Crystal record: Mg2Rh4AlSi (P4/mmm)

Mg2Rh4AlSi was derived from Mg2Rh4GaSi (P4/mmm; itself a constructed crystal) by replacing Ga by Al.

Structure relaxed by r2SCAN in our DFT code. Relaxed separately: PBEsol (our DFT code) and the machine-learned potential MACE-MPA-0.

Computing times, on virtual CPUs of a shared AMD EPYC server
Method | k-points | One run
r2SCAN (our DFT code) | 10×10×7 | 64 s on 1 CPU
PBEsol (our DFT code) | 10×10×7 | 33 s on 1 CPU
r2SCAN+rVV10 (VASP) | 10×10×7 | not given
MACE-MPA-0 | n/a | under 1 s on 1 CPU
PBEsol+DMFT (w2dynamics) | 10×10×8 | not given
One run is the wall time to compute the 8-atom cell from scratch, at fixed geometry with those k-points, plus any analysis of its bands, orbitals and charges, which differs between methods. DMFT's k-points and times are for primitive cells, which can have fewer atoms, and one run covers its bands and all the iterations of its loop.

The resistivity is only the part that phonons cause in a perfect, ordered crystal, by the Boltzmann equation with harmonic phonons and no thermal expansion. In tests, half of 74 compounds measured 1.1 to 2 times r2SCAN's value, or 1.2 to 2.1 times PBEsol's, in part from their defects. A quarter measured more, carbides often several times as much, and a few about a third less than was computed. The mean over directions is the inverse of the mean conductivity, and is near a polycrystal's value.

The crystal is tetragonal (P4/mmm). Its primitive cell in POSCAR format:
Mg2Rh4AlSi
1.0
4.232 0 0
0 4.232 0
0 0 6.004
Mg Si Al Rh
2 1 1 4
Direct
0 0 0
0.5 0.5 0.5
0.5 0.5 0
0 0 0.5
0 0.5 0.2434
0 0.5 0.7566
0.5 0 0.2434
0.5 0 0.7566

Property | Method and value
Formation energy (eV/atom) | r2SCAN gives −0.881, PBEsol gives −0.828, MACE-MPA-0 gives −0.826
Volume per atom (Å³) | r2SCAN gives 13.44, PBEsol gives 13.36, MACE-MPA-0 gives 13.91
Resistivity from phonons at 300 K (mean over directions), in μΩ cm | r2SCAN gives 3.37, PBEsol gives 3.52
Bulk modulus (GPa) | PBEsol gives 186, MACE-MPA-0 gives 171

It has no band gap in r2SCAN, and the states at the Fermi level are mainly Rh d. Dynamical mean-field theory (PBEsol+DMFT in w2dynamics; U = 4.5 eV and J = 0.67 eV on Rh d) describes the paramagnet at 600 K. Such results depend on U and J. The paramagnet is a Fermi liquid. It has a mass enhancement of 1.1 and no large unscreened d moment.

At 0 K, r2SCAN finds no imaginary vibration in a supercell of 144 atoms.